Relaxed structures from a DFT study of interstitial H near the interface of amorphous Al2O3 on amorphous InGaZn4O7

They can include metastable forms and reference structures, such as a clean host or a free molecule. Learned potentials proposed many of the starting structures, and made any amorphous part.

A periodic cell (Al52Ga11HIn11O155Zn44, charge +1), relaxed in HSE06:
274
Lattice="11 0 0 0 11 0 0 0 25.5228" pbc="T T T"
Al 3.629 1.335 0.008
Zn 3.567 4.375 0.041
O 8.55 7.741 0.147
O 5.516 3.887 0.157
Zn 0.708 1.51 0.348
Al 10.674 4.582 0.334
Zn 2.274 6.942 0.281
Zn 5.112 8.615 0.356
Ga 6.655 0.494 0.5
O 7.036 9.728 0.549
Zn 10.427 7.681 0.612
In 7.541 5.802 0.652
O 3.213 8.812 0.743
Zn 8.623 2.292 1.438
O 2.99 5.621 1.407
O 6.01 7.192 1.422
O 3.95 1.856 1.666
O 10.454 1.566 1.859
O 6.866 1.365 2.101
O 7.77 3.988 2.058
O 10.874 4.478 2.109
O 0.825 7.598 2.101
In 7.738 8.447 2.105
In 5.714 3.198 2.266
Zn 4.446 6.528 2.385
O 8.705 6.594 2.496
Zn 1.368 5.71 2.572
Zn 2.353 8.904 2.598
O 9.531 9.391 2.917
O 1.7 10.706 2.86
Zn 10.769 10.912 2.886
Ga 3.056 0.959 3.034
Zn 0.342 2.812 3.197
O 4.86 4.878 3.301
In 8.944 4.842 3.635
Zn 10.482 7.74 3.604
O 3.767 7.921 3.609
O 6.933 9.576 3.614
O 4.394 0.019 3.843
O 2.187 2.448 3.789
Zn 6.292 0.654 3.856
O 5.543 2.551 4.354
O 1.958 5.464 4.441
Zn 5.262 8.95 4.44
In 3.434 3.859 4.646
Ga 8.608 10.01 4.568
O 10.198 3.395 4.695
O 10.258 0.151 4.814
Zn 5.739 5.72 4.835
O 0.899 8.38 4.901
O 9.972 6.28 5.016
Zn 2.588 7.329 5.086
O 7.653 0.418 5.345
O 7.573 5.038 5.266
Zn 0.879 10.276 5.468
O 6.32 7.376 5.556
Zn 4.235 0.475 5.726
In 0.391 4.825 5.743
O 8.929 8.592 5.688
Zn 9.405 1.553 5.941
Ga 8.092 6.865 5.901
O 4.641 4.638 6.088
O 2.395 0.222 6.233
In 6.437 3.22 6.187
O 5.064 9.746 6.199
In 10.689 7.882 6.641
O 1.819 3.591 6.677
O 3.238 7.735 6.853
Zn 6.611 10.813 6.911
O 5.357 1.462 7.011
Zn 1.533 1.676 7.065
O 8.177 2.456 7.144
Zn 5.336 8.145 7.244
O 0.566 6.136 7.438
O 0.691 9.488 7.444
Zn 2.798 9.586 7.462
O 10.703 1.473 7.595
O 8.764 6.957 7.706
Zn 4.687 5.122 7.976
O 6.255 4.046 8.191
Zn 2.333 6.785 8.242
O 6.755 9.635 8.434
Ga 1.975 3.847 8.537
O 5.61 6.758 8.537
Zn 4.242 1.194 8.586
Zn 9.709 2.858 8.556
Zn 0.035 10.842 8.665
Zn 7.002 2.38 8.814
O 2.564 2.132 8.904
Zn 7.306 5.626 8.86
O 3.84 10.311 8.936
Zn 10.262 5.708 8.99
O 3.123 5.13 9.123
In 8.322 8.528 9.164
O 8.791 4.471 9.339
O 0.402 4.003 9.435
O 9.509 10.133 9.703
O 2.338 7.763 9.844
O 5.695 1.406 9.934
O 8.569 2.046 10.082
Zn 5.699 10.242 10.09
O 10.455 7.133 10.274
O 1.175 10.967 10.258
O 7.544 7.084 10.412
Zn 5.53 7.276 10.402
In 2.851 9.616 10.704
Ga 8.57 0.377 10.832
In 2.148 1.692 10.985
Ga 8.431 3.676 11.118
Ga 1.094 7.269 11.07
Zn 3.477 5.1 11.244
O 4.763 8.841 11.24
Ga 5.411 2.469 11.397
O 6.612 3.892 11.352
Zn 0.418 4.397 11.404
Zn 10.789 9.976 11.416
O 7.191 10.361 11.352
O 3.711 3.179 11.506
Zn 8.989 6.955 11.736
O 3.486 0.318 11.821
O 9.607 4.932 11.843
O 4.951 6.14 11.945
O 1.715 5.774 12.05
O 1.205 8.816 12.053
O 9.791 0.43 12.182
O 0.737 2.652 12.163
O 9.416 8.65 12.653
Zn 6.473 5.294 12.779
O 8.463 2.635 12.891
Zn 4.734 7.847 12.979
Zn 7.753 9.578 13.025
O 5.638 1.623 13.129
Ga 10.193 1.979 13.134
Al 4.122 0.534 13.42
O 8.003 6.234 13.61
Zn 0.028 8.577 13.703
Zn 9.67 5.284 13.799
O 3.013 7.534 13.883
Al 2.016 6.073 14.034
Ga 7.117 2.415 14.114
Zn 4.31 3.255 14.074
O 6.342 8.318 14.101
Zn 1.575 2.686 14.152
O 2.731 4.433 14.234
O 0.233 6.665 14.24
O 3.197 1.661 14.293
O 6.184 4.059 14.335
O 4.229 9.983 14.332
O 0.201 1.249 14.429
O 10.539 3.731 14.388
O 7.217 10.624 14.61
Al 2.86 8.922 14.943
O 1.242 9.628 14.853
Al 7.566 7.309 14.969
Al 5.79 9.752 15.242
Al 0.373 0.005 15.567
O 7.796 1.876 15.767
O 9.025 7.832 15.846
Al 8.127 0.17 15.98
O 4.353 5.688 16.012
O 1.836 6.01 15.999
O 9.719 10.423 15.965
Al 10.76 3.772 16.103
Al 2.969 4.434 16.145
Al 5.893 4.763 16.051
Al 0.2 6.698 16.061
O 4.591 3.242 16.162
O 6.833 6.355 16.233
O 1.494 3.264 16.261
O 5.329 0.157 16.545
O 10.096 5.417 16.574
O 3.184 8.41 16.587
O 6.331 8.879 16.692
O 7.386 4.14 16.971
Al 9.73 8.961 16.961
O 0.907 0.544 17.07
Al 4.84 1.774 17.103
O 0.325 8.178 17.069
O 9.851 2.868 17.234
Al 3.501 6.491 17.396
Al 1.617 2.007 17.527
Al 7.963 2.531 17.514
Al 8.524 5.373 17.507
O 7.731 10.981 17.722
Al 6.411 7.447 17.789
Al 1.919 8.643 17.812
O 3.284 1.533 17.938
O 3.072 4.725 17.932
Al 6.072 10.224 17.953
O 6.167 2.32 18.207
O 5.009 6.566 18.438
O 7.765 6.585 18.563
O 2.41 7.194 18.62
O 9.489 9.423 18.665
O 2.197 10.023 18.829
O 1.092 2.942 18.927
O 8.793 1.881 19.071
Al 10.19 3.07 19.079
O 9.155 4.565 19.069
O 6 8.816 19.081
Al 8.934 0.124 19.222
Al 3.313 0.325 19.226
O 5.071 0.108 19.294
Al 2.505 4.18 19.476
Al 5.732 3.091 19.71
Al 10 8.48 20.045
O 3.941 3.109 20.108
O 6.439 4.684 20.05
O 1.136 5.293 20.067
Al 8.166 5.6 20.121
Al 5.183 5.931 20.072
O 0.723 8.396 20.167
O 10.681 0.238 20.274
Al 2.03 6.951 20.324
Al 1.183 10.132 20.405
O 9.306 6.984 20.452
O 3.566 5.583 20.64
Al 5.049 8.641 20.563
O 7.76 10.809 20.557
Al 6.096 0.33 20.79
O 2.458 0.396 20.781
O 10.511 3.028 20.924
O 3.317 8.338 20.968
O 5.899 2.042 21.133
O 5.844 7.15 21.195
Al 0.561 4.347 21.399
Al 10.737 1.434 21.649
O 9.521 9.184 21.626
O 5.317 9.995 21.648
Al 4.266 2.623 21.838
O 2.179 3.771 22.036
O 8.36 5.511 22.007
O 1.834 6.645 22.136
Al 8.988 7.238 22.166
Al 8.408 10.495 22.222
O 0.975 10.036 22.372
O 9.24 1.125 22.527
Al 3.282 5.337 22.498
Al 2.355 0.325 22.565
Al 2.963 8.073 22.725
O 3.957 1.156 22.785
O 4.707 4.073 22.817
O 1.07 1.616 22.894
O 10.786 4.789 22.949
O 6.874 0.286 23.049
O 7.633 7.939 22.988
Al 5.964 7.22 23.077
O 4.193 6.839 23.176
O 10.415 7.436 23.221
Al 10.597 9.216 23.201
Al 8.952 4.562 23.332
O 7.553 3.362 23.412
Al 5.099 10.562 23.372
O 3.286 9.844 23.472
Al 7.916 1.648 23.568
Al 0.801 6.326 23.622
Al 1.633 3.268 23.738
O 9.037 9.919 23.889
Al 6.038 4.213 23.991
O 2.282 5.103 24.08
O 5.767 8.86 24.08
O 6.53 5.876 24.197
O 1.875 7.926 24.194
Al 7.717 8.888 24.531
O 2.969 2.727 24.779
Al 2.198 9.573 24.973
O 5.056 0.397 25.077
O 0.386 3.19 25.072
O 9.072 4.753 25.111
O 0.257 9.452 25.083
O 8.052 1.456 25.289
O 2.15 0.31 25.447
O 0.357 6.131 25.398
H 10.665 10.155 25.37

A periodic cell (Al52Ga11HIn11O155Zn44, charge +1), relaxed in HSE06:
274
Lattice="11 0 0 0 11 0 0 0 25.5228" pbc="T T T"
Al 3.641 1.333 0.022
O 8.744 7.796 0.034
Zn 3.617 4.349 0.114
Zn 2.399 6.843 0.148
Zn 0.563 1.355 0.173
O 5.627 3.979 0.193
Al 10.64 4.649 0.338
Zn 5.056 8.573 0.285
Ga 6.671 0.406 0.499
O 7.112 9.641 0.548
Zn 10.752 8.04 0.605
O 3.19 8.789 0.725
In 7.246 5.498 0.754
O 5.929 7.172 1.344
O 2.997 5.605 1.428
Zn 8.638 2.136 1.482
O 3.989 1.85 1.683
O 10.468 1.503 1.834
O 6.868 1.224 2.123
O 7.764 3.779 2.126
O 10.83 4.497 2.12
In 7.704 8.325 2.106
O 0.866 7.625 2.203
In 5.718 3.057 2.362
O 8.367 6.391 2.371
Zn 4.442 6.495 2.421
Zn 1.349 5.724 2.547
Zn 2.432 8.889 2.59
Zn 10.769 10.828 2.803
O 9.535 9.271 2.883
Ga 3.055 0.937 3.042
O 1.711 10.655 2.957
Zn 0.341 2.782 3.14
O 4.901 4.823 3.299
In 8.943 4.782 3.606
O 3.802 7.887 3.64
O 6.959 9.495 3.615
Zn 10.583 7.774 3.701
O 2.192 2.443 3.762
O 4.394 10.977 3.832
Zn 6.304 0.543 3.878
O 5.532 2.464 4.41
O 1.963 5.462 4.425
Zn 5.298 8.887 4.473
Ga 8.636 9.96 4.548
O 10.222 3.35 4.685
In 3.411 3.854 4.662
O 10.267 0.101 4.755
Zn 5.777 5.679 4.838
O 9.952 6.25 4.901
O 0.941 8.364 5.001
Zn 2.617 7.302 5.111
O 7.68 0.36 5.341
O 7.601 4.985 5.281
Zn 0.944 10.298 5.387
O 6.36 7.334 5.572
Zn 4.276 0.466 5.721
In 0.384 4.824 5.708
O 8.98 8.554 5.675
Zn 9.429 1.526 5.907
Ga 8.139 6.827 5.891
O 4.651 4.62 6.082
O 2.429 0.231 6.218
In 6.452 3.193 6.198
O 5.1 9.731 6.199
O 1.83 3.595 6.653
In 10.711 7.931 6.723
O 3.275 7.731 6.87
Zn 6.644 10.792 6.926
O 5.39 1.431 7.04
Zn 1.547 1.674 7.045
O 8.187 2.408 7.137
Zn 5.369 8.137 7.265
O 0.57 6.132 7.403
O 0.727 9.532 7.471
Zn 2.803 9.585 7.463
O 10.715 1.482 7.568
O 8.812 6.953 7.702
Zn 4.694 5.102 7.971
O 6.258 4.019 8.194
Zn 2.35 6.775 8.238
O 6.767 9.596 8.441
Zn 9.698 2.852 8.531
Ga 1.975 3.844 8.52
O 5.62 6.732 8.548
Zn 4.243 1.187 8.592
Zn 0.045 10.876 8.674
Zn 7 2.345 8.81
O 2.565 2.131 8.893
Zn 7.293 5.603 8.883
O 3.849 10.305 8.939
Zn 10.258 5.705 8.97
O 3.124 5.124 9.113
In 8.345 8.513 9.192
O 8.792 4.464 9.329
O 0.402 4.011 9.416
O 9.517 10.142 9.699
O 2.325 7.771 9.829
O 5.694 1.395 9.947
O 8.572 2.043 10.077
Zn 5.701 10.232 10.092
O 10.44 7.144 10.249
O 1.179 10.984 10.269
O 7.543 7.069 10.421
Zn 5.53 7.271 10.408
In 2.85 9.618 10.704
Ga 8.57 0.376 10.831
In 2.157 1.703 10.989
Ga 8.433 3.676 11.112
Ga 1.081 7.277 11.054
Zn 3.471 5.107 11.247
O 4.759 8.836 11.241
O 6.613 3.902 11.345
O 7.199 10.347 11.344
Ga 5.413 2.477 11.397
Zn 0.417 4.403 11.388
Zn 10.794 9.994 11.42
O 3.712 3.186 11.494
Zn 8.988 6.953 11.745
O 3.489 0.32 11.823
O 9.607 4.939 11.836
O 1.707 5.786 12.038
O 4.947 6.143 11.953
O 1.201 8.818 12.043
O 9.784 0.435 12.188
O 0.733 2.664 12.156
O 9.416 8.654 12.648
Zn 6.475 5.3 12.779
O 8.462 2.646 12.886
Zn 4.736 7.854 12.988
Zn 7.757 9.588 13.031
O 5.638 1.636 13.13
Ga 10.192 1.99 13.132
Al 4.122 0.544 13.422
O 8.004 6.242 13.612
Zn 0.029 8.583 13.697
Zn 9.672 5.289 13.797
O 3.012 7.548 13.886
Al 2.012 6.088 14.036
Ga 7.117 2.43 14.114
Zn 4.311 3.268 14.082
O 6.346 8.334 14.105
Zn 1.571 2.703 14.152
O 2.728 4.448 14.23
O 0.23 6.674 14.237
O 3.194 1.677 14.284
O 6.183 4.074 14.337
O 4.229 9.997 14.34
O 0.206 1.257 14.42
O 10.535 3.737 14.391
O 7.216 10.648 14.607
O 1.241 9.636 14.844
Al 7.571 7.322 14.971
Al 2.859 8.934 14.951
Al 5.793 9.772 15.249
Al 0.372 0.012 15.558
O 7.797 1.901 15.765
O 9.037 7.841 15.842
Al 8.128 0.195 15.977
O 4.349 5.706 16.012
O 1.831 6.027 15.997
O 9.715 10.438 15.954
Al 10.756 3.787 16.108
Al 2.965 4.452 16.145
Al 5.891 4.783 16.055
Al 0.193 6.719 16.061
O 4.585 3.259 16.162
O 6.828 6.378 16.236
O 1.492 3.276 16.258
O 5.329 0.179 16.55
O 10.095 5.432 16.577
O 3.177 8.428 16.598
O 6.352 8.91 16.698
O 7.385 4.161 16.974
Al 9.732 8.98 16.957
O 0.911 0.546 17.061
Al 4.835 1.794 17.109
O 0.326 8.2 17.071
O 9.85 2.882 17.241
Al 3.494 6.514 17.395
Al 1.611 2.013 17.521
Al 7.96 2.549 17.523
Al 8.525 5.391 17.516
O 7.733 0.028 17.721
Al 6.409 7.472 17.792
Al 1.914 8.668 17.835
O 3.279 1.553 17.941
O 3.067 4.745 17.93
Al 6.077 10.258 17.964
O 6.156 2.35 18.213
O 5.003 6.591 18.437
O 7.762 6.609 18.567
O 2.403 7.207 18.624
O 9.489 9.456 18.655
O 2.205 10.052 18.848
O 1.086 2.953 18.918
O 8.79 1.917 19.087
Al 10.192 3.095 19.094
O 9.155 4.587 19.074
O 5.99 8.842 19.077
Al 8.939 0.159 19.219
Al 3.315 0.358 19.246
O 5.073 0.143 19.307
Al 2.482 4.187 19.461
Al 5.712 3.12 19.714
Al 10.007 8.515 20.036
O 3.91 3.127 20.113
O 6.428 4.709 20.054
O 1.137 5.296 20.077
Al 8.175 5.634 20.126
Al 5.174 5.955 20.072
O 0.73 8.427 20.158
O 10.674 0.274 20.275
Al 2.026 6.963 20.328
O 9.346 6.999 20.432
Al 1.174 10.163 20.425
O 7.751 10.844 20.537
Al 5.035 8.668 20.554
O 3.565 5.604 20.655
O 2.447 0.439 20.8
Al 6.096 0.365 20.822
O 10.537 3.058 20.942
O 3.308 8.351 20.967
O 5.873 2.08 21.141
O 5.837 7.182 21.189
Al 0.565 4.387 21.441
O 9.495 9.194 21.61
O 5.293 10.018 21.641
Al 10.751 1.46 21.668
Al 4.234 2.64 21.841
O 8.36 5.567 21.997
O 2.171 3.797 22.097
O 1.82 6.644 22.139
Al 9.02 7.325 22.138
Al 8.426 10.534 22.183
O 0.943 10.091 22.368
O 9.238 1.167 22.518
Al 3.268 5.361 22.514
Al 2.341 0.339 22.589
Al 2.959 8.097 22.719
O 3.948 1.174 22.806
O 4.694 4.085 22.821
O 6.846 0.337 22.993
O 1.065 1.641 22.957
O 10.767 4.852 22.977
O 7.638 7.921 23.004
Al 5.965 7.232 23.057
O 4.193 6.864 23.182
Al 8.932 4.635 23.337
O 10.405 7.514 23.252
O 7.572 3.391 23.423
Al 10.616 9.322 23.37
Al 5.073 10.59 23.36
O 3.265 9.858 23.471
Al 7.909 1.661 23.564
Al 0.774 6.394 23.64
Al 1.645 3.298 23.808
O 8.974 9.983 23.848
Al 6.046 4.234 23.939
O 2.295 5.143 24.133
O 5.773 8.899 24.055
O 6.519 5.891 24.175
O 1.893 7.912 24.175
Al 7.704 8.935 24.476
O 3.029 2.759 24.8
Al 2.13 9.588 24.983
O 5.07 0.38 25.089
O 0.366 3.214 25.113
O 9.023 4.911 25.118
H 8.976 6.96 25.124
O 0.307 9.597 25.081
O 8.006 1.446 25.286
O 0.341 6.213 25.437
O 2.193 0.334 25.474

A periodic cell (Al52Ga11HIn11O155Zn44, net moment 1 μB), relaxed in HSE06:
274
Lattice="11 0 0 0 11 0 0 0 25.5228" pbc="T T T"
Al 3.613 1.308 0.02
Zn 0.538 1.306 0.159
O 5.481 3.791 0.166
Zn 3.517 4.19 0.238
O 8.606 7.792 0.176
Al 10.654 4.573 0.291
Zn 5.177 8.773 0.419
Ga 6.664 0.529 0.474
Zn 10.618 7.891 0.454
O 7.032 9.758 0.557
In 7.608 5.874 0.666
O 3.272 8.816 0.687
O 3.096 5.766 1.258
Zn 8.637 2.307 1.397
O 6.037 7.253 1.41
O 3.946 1.858 1.672
H 2.242 3.457 1.67
O 10.447 1.565 1.81
O 7.789 3.985 2.041
O 6.89 1.363 2.084
O 10.864 4.503 2.072
O 0.781 7.691 2.131
In 7.785 8.479 2.111
In 5.768 3.206 2.278
Zn 1.375 5.836 2.27
Zn 4.495 6.574 2.377
O 8.609 6.583 2.542
Zn 2.366 8.855 2.481
Zn 10.719 10.916 2.785
Ga 3.063 0.954 3.043
O 9.536 9.386 2.974
O 1.699 10.662 3.015
Zn 0.36 2.853 3.113
O 4.848 4.886 3.273
In 8.944 4.837 3.623
Zn 10.505 7.732 3.597
O 3.79 7.952 3.591
O 6.963 9.607 3.626
O 4.42 0.041 3.845
O 2.189 2.435 3.808
Zn 6.336 0.659 3.854
O 5.63 2.554 4.333
O 1.932 5.508 4.314
Zn 5.291 8.962 4.418
In 3.385 3.928 4.608
Ga 8.652 10.026 4.603
O 10.232 3.434 4.654
O 10.297 0.182 4.779
Zn 5.766 5.709 4.809
O 0.918 8.408 4.923
O 9.932 6.343 5.01
Zn 2.594 7.332 5.033
Zn 1.07 10.351 5.085
O 7.582 5.017 5.269
O 7.689 0.433 5.368
O 6.351 7.368 5.529
Zn 4.255 0.465 5.735
In 0.403 4.891 5.672
O 8.919 8.657 5.805
Zn 9.429 1.544 5.943
Ga 8.129 6.874 5.893
O 4.631 4.644 6.052
O 2.394 0.214 6.201
In 6.46 3.226 6.168
O 5.103 9.744 6.187
O 1.798 3.612 6.633
In 10.736 7.983 6.635
O 3.24 7.728 6.819
Zn 6.635 10.812 6.913
O 5.37 1.467 7.007
Zn 1.512 1.679 6.998
O 8.198 2.47 7.145
Zn 5.3 8.117 7.193
O 0.557 6.172 7.394
Zn 2.746 9.585 7.454
O 10.707 1.478 7.6
O 0.758 9.413 7.635
O 8.728 6.916 7.724
Zn 4.678 5.128 7.943
O 6.25 4.057 8.167
Zn 2.314 6.814 8.227
Zn 9.704 2.873 8.547
Ga 1.959 3.851 8.494
O 5.595 6.769 8.52
O 6.773 9.687 8.466
Zn 4.232 1.197 8.566
Zn 0.04 10.855 8.665
Zn 6.995 2.387 8.797
Zn 7.304 5.644 8.821
O 2.551 2.139 8.872
Zn 10.243 5.731 8.934
O 3.83 10.315 8.914
O 3.11 5.13 9.088
In 8.325 8.531 9.125
O 8.78 4.483 9.344
O 0.392 4.023 9.405
O 9.498 10.139 9.713
O 5.68 1.426 9.922
O 2.398 7.721 9.876
O 8.559 2.055 10.081
Zn 5.7 10.262 10.095
O 10.464 7.121 10.262
O 1.173 10.989 10.274
O 7.534 7.112 10.404
Zn 5.521 7.296 10.382
In 2.845 9.625 10.68
Ga 8.555 0.384 10.83
In 2.151 1.711 10.968
Ga 8.418 3.692 11.105
Ga 1.099 7.267 11.059
Zn 3.467 5.12 11.202
O 4.761 8.859 11.238
Ga 5.398 2.478 11.39
O 6.601 3.898 11.361
Zn 0.398 4.41 11.373
Zn 10.782 9.985 11.399
O 7.157 10.422 11.395
O 3.7 3.196 11.49
Zn 8.987 6.964 11.71
O 3.487 0.33 11.81
O 9.593 4.945 11.843
O 4.94 6.153 11.929
O 1.193 8.818 12.035
O 0.724 2.667 12.148
O 1.705 5.771 12.051
O 9.782 0.43 12.181
O 9.396 8.649 12.652
Zn 6.458 5.309 12.773
O 8.461 2.651 12.895
Zn 4.721 7.858 12.968
Zn 7.739 9.586 13.03
O 5.621 1.645 13.135
Ga 10.187 1.982 13.117
Al 4.109 0.541 13.415
O 7.985 6.238 13.62
Zn 0.018 8.582 13.684
Zn 9.656 5.294 13.793
O 3.002 7.539 13.883
Al 2.004 6.075 14.024
Ga 7.11 2.433 14.111
Zn 1.559 2.708 14.14
Zn 4.302 3.257 14.073
O 6.319 8.322 14.114
O 2.729 4.441 14.237
O 0.224 6.678 14.239
O 3.175 1.669 14.28
O 6.175 4.075 14.339
O 4.212 9.995 14.34
O 0.185 1.267 14.427
O 10.547 3.757 14.39
O 7.198 10.624 14.624
O 1.229 9.637 14.836
Al 2.844 8.927 14.944
Al 7.548 7.314 14.975
Al 5.77 9.757 15.259
Al 0.36 0.011 15.554
O 7.782 1.886 15.767
O 9.002 7.847 15.85
Al 8.113 0.18 15.983
O 4.344 5.694 16.028
O 1.822 6.007 15.997
O 9.707 10.435 15.964
Al 10.756 3.79 16.106
Al 2.958 4.44 16.148
Al 5.885 4.772 16.055
Al 0.193 6.707 16.058
O 4.579 3.246 16.161
O 6.818 6.367 16.25
O 1.488 3.266 16.262
O 5.314 0.162 16.562
O 10.087 5.433 16.586
O 3.163 8.414 16.59
O 6.303 8.887 16.715
O 7.381 4.154 16.973
Al 9.719 8.971 16.96
O 0.908 0.54 17.056
Al 4.83 1.782 17.109
O 0.315 8.19 17.061
O 9.842 2.883 17.233
Al 3.492 6.49 17.411
Al 1.609 2.003 17.521
Al 7.955 2.543 17.515
Al 8.515 5.386 17.522
O 7.718 10.99 17.723
Al 6.396 7.454 17.808
Al 1.903 8.648 17.824
O 3.276 1.54 17.945
O 3.058 4.725 17.939
Al 6.06 10.235 17.98
O 6.155 2.338 18.205
O 4.994 6.572 18.465
O 7.757 6.599 18.581
O 2.393 7.191 18.621
O 9.473 9.428 18.663
O 2.198 10.03 18.831
O 1.078 2.936 18.919
O 8.784 1.89 19.066
Al 10.181 3.078 19.083
O 9.141 4.571 19.077
O 5.988 8.815 19.104
Al 8.921 0.131 19.222
Al 3.311 0.333 19.238
O 5.069 0.123 19.321
Al 2.473 4.166 19.475
Al 5.716 3.108 19.707
O 3.921 3.121 20.116
O 6.423 4.7 20.055
O 1.116 5.288 20.06
Al 8.168 5.616 20.141
Al 5.162 5.934 20.102
O 0.71 8.403 20.133
Al 9.984 8.494 20.054
O 10.661 0.249 20.262
Al 1.996 6.945 20.322
Al 1.162 10.138 20.408
O 9.332 6.978 20.463
O 7.741 10.818 20.543
Al 5.024 8.643 20.576
O 3.543 5.592 20.663
O 2.433 0.413 20.775
Al 6.09 0.346 20.852
O 10.51 3.041 20.924
O 3.29 8.334 20.96
O 5.893 2.073 21.129
O 5.775 7.152 21.259
Al 0.527 4.383 21.421
Al 10.729 1.442 21.643
O 9.485 9.18 21.624
O 5.283 9.989 21.653
Al 4.27 2.63 21.844
O 8.33 5.548 22.009
O 2.131 3.776 22.05
O 1.8 6.637 22.137
Al 9.008 7.294 22.181
Al 8.404 10.506 22.204
O 0.962 10.024 22.335
O 9.219 1.15 22.499
Al 3.228 5.318 22.497
Al 2.343 0.309 22.56
Al 2.876 8.129 22.693
O 3.952 1.149 22.758
O 4.68 4.094 22.815
O 1.053 1.592 22.907
O 6.827 0.336 22.969
O 10.739 4.826 22.954
O 7.626 7.896 23.04
Al 5.947 7.237 23.131
Al 8.911 4.585 23.324
O 4.125 6.878 23.292
O 10.412 7.5 23.259
O 7.504 3.389 23.383
Al 10.611 9.305 23.367
Al 5.067 10.559 23.373
Al 7.881 1.677 23.521
O 3.244 9.854 23.469
Al 0.77 6.364 23.688
Al 1.619 3.248 23.754
O 8.96 9.962 23.861
Al 5.994 4.21 24.027
O 2.275 5.101 24.093
O 5.763 8.888 24.081
O 1.871 7.896 24.184
O 6.458 5.879 24.257
Al 7.733 8.891 24.549
O 2.988 2.69 24.729
Al 2.105 9.548 25.008
O 5.054 0.398 25.072
O 0.357 3.141 25.054
O 9.03 4.725 25.1
O 0.285 9.575 25.064
O 8.033 1.49 25.24
Zn 3.085 6.807 25.191
O 0.313 6.126 25.42
O 2.173 0.292 25.518
